Relaxed structures: Fd-3m Si(110) on Pbam Ca2SnO4(101)

3 cells of Si(110) on 1 of Ca2SnO4(101), with [1-1-2] along [10-1]; the film is strained by +2.9% and −0.6% in the plane and −0.4% along its normal. The learned potential PET-MAD placed the film on the substrate, for up to three pairs of terminations. DFT then relaxed up to 6 Å on each side of the interface, with the rest of the substrate held and the rest of the film rigid, and the same atoms of each slab alone.

The interface (Ca26H6O52Si72Sn13), relaxed in r2SCAN+rVV10:
169
Lattice="6.612 0 0 0 9.6804 0 0 0 56" pbc="T T F"
O 5.605 3.101 7.007
O 1.818 4.417 7.006
Ca 2.651 6.386 7.229
Ca 3.397 2.906 7.459
Sn 6.514 4.737 7.56
O 0.427 6.706 7.668
O 4.245 0.355 8.17
O 4.538 5.499 8.159
O 1.658 1.763 8.449
Ca 5.302 7.932 8.569
Ca 6 1.692 8.808
Sn 2.438 0.045 9.021
O 2.933 7.764 9.074
O 0.106 4.415 9.598
O 0.433 9.137 9.596
O 4.084 3.009 9.764
Ca 1.092 6.633 10.031
Sn 4.742 4.872 10.198
Ca 1.826 3.113 10.392
O 5.438 6.75 10.603
O 2.655 0.42 11.022
O 2.827 5.352 10.994
O 0.004 1.847 11.201
Ca 3.619 7.895 11.454
Sn 0.641 9.668 11.652
Ca 4.364 1.798 11.791
O 1.336 7.797 12.034
O 5.097 4.365 12.269
O 5.326 9.205 12.399
O 2.471 2.97 12.655
Ca 6.111 6.599 12.845
Sn 3.155 4.84 13.044
Ca 0.199 3.082 13.243
O 3.838 6.711 13.432
O 0.983 0.475 13.689
O 1.212 5.316 13.819
O 4.97 1.871 14.076
Ca 1.997 7.922 14.265
Sn 5.653 0 14.464
Ca 2.697 1.759 14.663
O 6.336 7.81 14.853
O 3.482 4.365 15.109
O 3.711 9.205 15.24
O 0.856 2.97 15.496
Ca 4.495 6.599 15.686
Sn 1.54 4.84 15.885
Ca 5.196 3.082 16.084
O 2.223 6.711 16.273
O 5.98 0.475 16.53
O 6.209 5.316 16.66
O 3.355 1.871 16.917
Ca 0.382 7.922 17.106
Sn 4.038 0 17.305
Ca 1.082 1.759 17.504
O 4.721 7.81 17.694
O 1.867 4.365 17.95
O 2.096 9.205 18.081
O 5.853 2.97 18.337
Ca 2.88 6.599 18.527
Sn 6.536 4.84 18.726
Ca 3.58 3.082 18.925
O 0.608 6.711 19.114
O 4.365 0.475 19.371
O 4.598 5.322 19.527
O 1.745 1.876 19.733
Ca 5.342 7.886 19.996
Sn 2.445 9.678 20.097
Ca 6.056 1.777 20.334
O 3.083 7.804 20.555
O 0.469 9.234 20.712
O 0.269 4.351 20.79
O 4.221 2.968 21.163
Ca 1.244 6.552 21.408
Sn 4.944 4.817 21.577
Ca 1.994 3.022 21.733
O 5.59 6.648 22.079
O 2.667 0.519 22.16
O 2.993 5.367 22.483
O 0.148 1.899 22.62
Sn 0.697 9.638 22.707
Ca 3.676 7.966 22.906
Ca 4.411 1.647 23.298
O 1.428 7.879 23.283
O 5.459 9.279 23.311
O 5.167 4.099 23.539
O 2.55 2.943 24.015
Sn 3.427 4.683 24.398
Ca 0.407 3.213 24.484
Ca 6.285 7.15 24.494
O 4.178 7.679 25.173
O 0.129 5.152 25.635
Si 5.61 2.123 26.695
Si 3.516 7.679 26.658
Si 1.297 8.52 26.688
Si 5.904 4.559 26.915
Si 3.665 5.358 26.964
Si 1.021 1.068 27.219
Si 4.683 8.505 28.584
Si 4.691 1.208 28.662
Si 2.504 2.071 28.681
Si 2.458 4.425 28.727
Si 0.29 7.734 28.68
Si 0.31 5.356 28.817
Si 1.364 1.219 30.601
Si 5.775 2.056 30.581
Si 5.78 4.45 30.635
Si 3.597 5.313 30.599
Si 3.597 7.712 30.553
Si 1.382 8.521 30.594
Si 4.687 1.237 32.507
Si 2.483 2.069 32.506
Si 2.483 4.464 32.507
Si 0.279 5.296 32.506
Si 0.279 7.691 32.507
Si 4.687 8.523 32.506
Si 1.381 1.237 34.419
Si 5.789 2.069 34.419
Si 5.789 4.464 34.419
Si 3.585 5.296 34.419
Si 3.585 7.691 34.419
Si 1.381 8.523 34.419
Si 4.687 1.237 36.332
Si 2.483 2.069 36.331
Si 2.483 4.464 36.332
Si 0.279 5.296 36.331
Si 0.279 7.691 36.332
Si 4.687 8.523 36.331
Si 1.381 1.237 38.245
Si 5.789 2.069 38.244
Si 5.789 4.464 38.245
Si 3.585 5.296 38.244
Si 3.585 7.691 38.245
Si 1.381 8.523 38.244
Si 4.687 1.237 40.158
Si 2.483 2.069 40.157
Si 2.483 4.464 40.158
Si 0.279 5.296 40.157
Si 0.279 7.691 40.158
Si 4.687 8.523 40.157
Si 1.381 1.237 42.07
Si 5.789 2.069 42.07
Si 5.789 4.464 42.07
Si 3.585 5.296 42.07
Si 3.585 7.691 42.07
Si 1.381 8.523 42.07
Si 4.687 1.233 43.974
Si 2.485 2.068 43.975
Si 2.483 4.46 43.974
Si 0.281 5.295 43.975
Si 0.279 7.687 43.974
Si 4.689 8.522 43.975
Si 1.379 1.23 45.878
Si 5.793 2.068 45.879
Si 5.787 4.457 45.878
Si 3.589 5.295 45.879
Si 3.583 7.684 45.878
Si 1.385 8.521 45.879
Si 4.678 1.217 47.76
Si 2.492 2.078 47.761
Si 2.474 4.444 47.76
Si 0.288 5.305 47.761
Si 0.271 7.67 47.76
Si 4.696 8.531 47.761
H 1.779 1.612 48.989
H 5.393 1.68 48.989
H 6.187 4.839 48.989
H 3.189 4.906 48.989
H 0.985 8.133 48.989
H 3.983 8.066 48.989

The strained slab of Fd-3m Si(110) alone (H6Si72), relaxed in r2SCAN+rVV10:
78
Lattice="6.612 0 0 0 9.6804 0 0 0 35.84" pbc="T T F"
Si 5.623 2.017 6.741
Si 3.419 5.244 6.741
Si 1.215 8.47 6.741
Si 1.014 1.041 7.415
Si 5.423 4.268 7.414
Si 3.219 7.494 7.414
Si 4.688 1.218 8.768
Si 2.504 2.078 8.823
Si 2.484 4.445 8.768
Si 0.3 5.305 8.823
Si 0.28 7.672 8.768
Si 4.708 8.532 8.823
Si 1.346 1.199 10.718
Si 5.752 2.032 10.708
Si 5.754 4.426 10.717
Si 3.548 5.259 10.708
Si 3.55 7.652 10.717
Si 1.344 8.486 10.708
Si 4.659 1.208 12.63
Si 2.455 2.039 12.63
Si 2.454 4.434 12.63
Si 0.251 5.266 12.63
Si 0.251 7.661 12.63
Si 4.659 8.493 12.63
Si 1.353 1.208 14.543
Si 5.761 2.039 14.542
Si 5.761 4.434 14.543
Si 3.557 5.266 14.542
Si 3.557 7.661 14.543
Si 1.353 8.493 14.542
Si 4.659 1.208 16.456
Si 2.455 2.039 16.455
Si 2.454 4.434 16.456
Si 0.251 5.266 16.455
Si 0.251 7.661 16.456
Si 4.659 8.493 16.455
Si 1.353 1.208 18.369
Si 5.761 2.039 18.368
Si 5.761 4.434 18.369
Si 3.557 5.266 18.368
Si 3.557 7.661 18.369
Si 1.353 8.493 18.368
Si 4.659 1.208 20.281
Si 2.455 2.039 20.281
Si 2.454 4.434 20.281
Si 0.251 5.266 20.281
Si 0.251 7.661 20.281
Si 4.659 8.493 20.281
Si 1.353 1.208 22.194
Si 5.761 2.039 22.193
Si 5.761 4.434 22.194
Si 3.557 5.266 22.193
Si 3.557 7.661 22.194
Si 1.353 8.493 22.193
Si 4.659 1.204 24.098
Si 2.456 2.039 24.099
Si 2.454 4.43 24.098
Si 0.252 5.266 24.099
Si 0.251 7.657 24.098
Si 4.66 8.492 24.099
Si 1.351 1.2 26.001
Si 5.764 2.038 26.002
Si 5.758 4.427 26.001
Si 3.56 5.265 26.002
Si 3.554 7.654 26.001
Si 1.356 8.492 26.002
Si 4.65 1.187 27.884
Si 2.464 2.048 27.885
Si 2.446 4.414 27.884
Si 0.26 5.275 27.885
Si 0.242 7.641 27.884
Si 4.668 8.502 27.885
H 1.75 1.582 29.113
H 5.364 1.65 29.113
H 6.158 4.809 29.113
H 3.16 4.877 29.113
H 3.954 8.036 29.113
H 0.956 8.104 29.113
